Relaxed point defects in Sc6AsS3 (P21/m)

Each is one defect in a periodic cell, named by the atoms that it adds and removes. Nearby atoms may have rearranged, and its site needn't be the most stable one. Unless it was free, the lattice is the bulk crystal's, which may come from another functional.

One Sc vacancy (As6S18Sc35, net moment 1 μB), relaxed in r2SCAN:
59
Lattice="10.6875 0 -0.0178 0 10.989 0 -15.1308 0 10.0726" pbc="T T T"
S 6.857 0.916 0.44
Sc 9.501 0.916 0.464
S 6.725 4.597 0.57
Sc 9.337 4.627 0.56
S 6.725 8.224 0.57
Sc 9.337 8.194 0.56
Sc 4.177 0.916 1.226
Sc 4.143 4.557 1.204
Sc 4.143 8.263 1.204
S -1.256 2.73 2.232
S -1.256 10.091 2.232
Sc 6.951 2.748 2.304
S -1.307 6.41 2.317
Sc 6.951 10.072 2.304
Sc 6.9 6.41 2.385
Sc 1.206 2.75 2.818
Sc 1.167 6.41 2.823
Sc 1.206 10.071 2.818
S 2.855 0.916 3.44
S 2.857 4.591 3.421
S 2.857 8.23 3.421
Sc -1.405 0.916 4.017
Sc -1.418 4.546 4.035
Sc -1.418 8.275 4.035
As -4.181 0.916 4.259
Sc -6.293 2.749 4.274
Sc -6.277 6.41 4.344
Sc -6.293 10.072 4.274
As -4.221 4.551 4.419
As -4.221 8.27 4.419
As -0.212 2.733 5.645
As -0.231 6.41 5.623
As -0.212 10.087 5.645
Sc 1.835 4.568 5.739
Sc 1.835 8.253 5.739
Sc 1.874 0.916 5.78
Sc -3.064 2.663 6.048
Sc -3.072 6.41 6.04
Sc -3.064 10.157 6.048
S -7.361 6.41 6.63
S -7.185 2.73 6.655
S -7.185 10.091 6.655
Sc -5.683 4.675 7.348
Sc -5.683 8.145 7.348
Sc -11.44 0.916 7.674
Sc -11.393 4.578 7.676
Sc -11.393 8.242 7.676
S -3.198 4.537 7.772
S -3.198 8.284 7.772
S -3.379 0.916 7.94
Sc -8.613 2.825 8.79
Sc -8.637 6.41 8.832
Sc -8.613 9.995 8.79
S -11.136 2.734 9.452
Sc -13.8 6.41 9.48
S -11.199 6.41 9.483
S -11.136 10.087 9.452
Sc -13.686 2.818 9.589
Sc -13.686 10.002 9.589

One S vacancy (As6S17Sc36, net moment 2.2 μB), relaxed in r2SCAN:
59
Lattice="10.6875 0 -0.0178 0 10.989 0 -15.1308 0 10.0726" pbc="T T T"
Sc 9.355 0.916 0.53
S 6.727 0.916 0.565
S 6.726 4.576 0.583
Sc 9.333 4.595 0.551
S 6.726 8.244 0.583
Sc 9.333 8.225 0.551
Sc 4.125 0.916 1.193
Sc 4.151 4.564 1.201
Sc 4.151 8.257 1.201
S -1.283 2.748 2.257
S -1.296 6.41 2.282
S -1.283 10.072 2.257
Sc 6.914 2.738 2.376
Sc 6.908 6.41 2.376
Sc 6.914 10.082 2.376
Sc 1.184 2.755 2.809
Sc 1.167 6.41 2.844
Sc 1.184 10.066 2.809
S 2.845 0.916 3.414
S 2.857 4.58 3.41
S 2.857 8.241 3.41
Sc -1.414 0.916 4.018
Sc -1.405 4.577 4.028
Sc -1.405 8.243 4.028
Sc -6.29 2.74 4.32
Sc -6.283 6.41 4.322
Sc -6.29 10.08 4.32
As -4.226 4.573 4.435
As -4.226 8.247 4.435
As -4.213 0.916 4.457
As -0.203 2.749 5.616
As -0.202 6.41 5.642
As -0.203 10.071 5.616
Sc 1.836 0.916 5.751
Sc 1.859 4.568 5.752
Sc 1.859 8.253 5.752
Sc -3.035 2.752 6.052
Sc -3.037 6.41 6.051
Sc -3.035 10.069 6.052
S -7.274 2.717 6.667
S -7.282 6.41 6.651
S -7.274 10.103 6.667
Sc -5.609 4.554 7.242
Sc -5.609 8.266 7.242
Sc -5.493 0.916 7.285
Sc -11.448 0.916 7.665
Sc -11.371 4.552 7.683
Sc -11.371 8.268 7.683
S -3.159 4.58 7.808
S -3.159 8.241 7.808
Sc -8.631 2.754 8.838
Sc -8.594 6.41 8.842
Sc -8.631 10.066 8.838
Sc -13.851 2.581 9.365
Sc -13.851 10.24 9.365
S -11.206 2.739 9.474
Sc -13.79 6.41 9.512
S -11.186 6.41 9.472
S -11.206 10.082 9.474
